Relaxed structures from a DFT study of PH adsorbed on Rh(211)

They can include metastable forms and reference structures, such as a clean host or a free molecule. Learned potentials proposed many of the starting structures, and made any amorphous part.

A slab (HPRh72), relaxed in rev-vdW-DF2 with the first 36 atoms held:
74
Lattice="10.4379 0 0 -2.0876 10.227 0 0 0 22.5" pbc="T T F"
Rh 9.394 0.852 6
Rh 7.307 2.557 6
Rh 5.219 4.261 6
Rh 3.131 5.966 6
Rh 1.044 7.67 6
Rh -1.044 9.375 6
Rh 3.479 0 6.778
Rh 1.392 1.704 6.778
Rh -0.696 3.409 6.778
Rh 7.654 5.114 6.778
Rh 5.567 6.818 6.778
Rh 3.479 8.523 6.778
Rh 5.915 0.852 7.556
Rh 3.827 2.557 7.556
Rh 1.74 4.261 7.556
Rh -0.348 5.966 7.556
Rh 8.002 7.67 7.556
Rh 5.915 9.375 7.556
Rh 0 0 8.334
Rh 8.35 1.704 8.334
Rh 6.263 3.409 8.334
Rh 4.175 5.114 8.334
Rh 2.088 6.818 8.334
Rh 0 8.523 8.334
Rh 2.436 0.852 9.112
Rh 0.348 2.557 9.112
Rh 8.698 4.261 9.112
Rh 6.611 5.966 9.112
Rh 4.523 7.67 9.112
Rh 2.436 9.375 9.112
Rh 6.959 0 9.89
Rh 4.871 1.704 9.89
Rh 2.783 3.409 9.89
Rh 0.696 5.114 9.89
Rh -1.392 6.818 9.89
Rh 6.959 8.523 9.89
Rh 5.21 4.244 10.646
Rh 3.12 5.952 10.648
Rh 1.028 7.658 10.646
Rh 9.381 0.836 10.654
Rh 7.297 2.541 10.654
Rh -1.057 9.362 10.654
Rh 1.371 1.681 11.403
Rh 9.723 3.384 11.403
Rh 7.638 5.089 11.393
Rh 5.544 6.791 11.405
Rh 3.458 8.494 11.405
Rh 1.371 10.206 11.393
Rh 5.913 0.852 12.176
Rh 3.825 2.557 12.181
Rh 1.732 4.252 12.173
Rh -0.348 5.963 12.181
Rh 8.002 7.668 12.176
Rh 5.912 9.371 12.177
Rh 8.349 1.705 13.036
Rh 6.256 3.403 13.026
Rh -0.004 8.514 13.026
Rh -2.087 10.226 13.036
Rh 4.225 5.116 13.059
Rh 2.08 6.867 13.059
Rh 2.422 0.817 13.69
Rh 0.332 2.538 13.703
Rh 8.666 4.241 13.69
Rh 6.641 5.963 13.704
Rh 4.547 7.7 13.733
Rh 2.426 9.403 13.704
Rh 4.832 1.665 14.42
Rh 9.016 6.772 14.42
Rh 6.948 8.491 14.417
Rh 4.842 10.21 14.417
Rh 2.752 3.335 14.457
Rh 0.629 5.068 14.457
P 2.85 5.621 14.851
H 3.32 6.197 16.076

A slab (HPRh72), relaxed in rev-vdW-DF2 with the first 36 atoms held:
74
Lattice="10.4379 0 0 -2.0876 10.227 0 0 0 22.5" pbc="T T F"
Rh 9.394 0.852 6
Rh 7.307 2.557 6
Rh 5.219 4.261 6
Rh 3.131 5.966 6
Rh 1.044 7.67 6
Rh -1.044 9.375 6
Rh 3.479 0 6.778
Rh 1.392 1.704 6.778
Rh -0.696 3.409 6.778
Rh 7.654 5.114 6.778
Rh 5.567 6.818 6.778
Rh 3.479 8.523 6.778
Rh 5.915 0.852 7.556
Rh 3.827 2.557 7.556
Rh 1.74 4.261 7.556
Rh -0.348 5.966 7.556
Rh 8.002 7.67 7.556
Rh 5.915 9.375 7.556
Rh 0 0 8.334
Rh 8.35 1.704 8.334
Rh 6.263 3.409 8.334
Rh 4.175 5.114 8.334
Rh 2.088 6.818 8.334
Rh 0 8.523 8.334
Rh 2.436 0.852 9.112
Rh 0.348 2.557 9.112
Rh 8.698 4.261 9.112
Rh 6.611 5.966 9.112
Rh 4.523 7.67 9.112
Rh 2.436 9.375 9.112
Rh 6.959 0 9.89
Rh 4.871 1.704 9.89
Rh 2.783 3.409 9.89
Rh 0.696 5.114 9.89
Rh -1.392 6.818 9.89
Rh 6.959 8.523 9.89
Rh 5.215 4.258 10.648
Rh 3.129 5.961 10.648
Rh 9.386 0.842 10.662
Rh 7.298 2.544 10.653
Rh 1.033 7.659 10.653
Rh -1.052 9.364 10.662
Rh 1.378 1.688 11.399
Rh 9.728 3.376 11.41
Rh 7.638 5.086 11.398
Rh 5.547 6.793 11.391
Rh 3.456 8.501 11.398
Rh 1.362 10.207 11.41
Rh 5.91 0.849 12.172
Rh 3.819 2.556 12.179
Rh 1.741 4.254 12.178
Rh -0.35 5.96 12.172
Rh 7.995 7.66 12.179
Rh 5.907 9.366 12.179
Rh 8.315 1.717 13.028
Rh 6.254 3.412 13.039
Rh 4.169 5.106 13.04
Rh 2.092 6.811 13.039
Rh 0.019 8.491 13.027
Rh 8.312 10.18 13.055
Rh 8.678 4.266 13.704
Rh 6.593 5.949 13.695
Rh 4.51 7.65 13.695
Rh 2.444 9.356 13.704
Rh 2.509 0.826 13.791
Rh 0.308 2.624 13.79
Rh 4.883 1.672 14.422
Rh 2.792 3.419 14.426
Rh 0.662 5.119 14.422
Rh 9.004 6.784 14.416
Rh 6.891 8.44 14.435
Rh 4.846 10.179 14.416
P 0.643 0.787 15.013
H 0.297 0.393 16.347
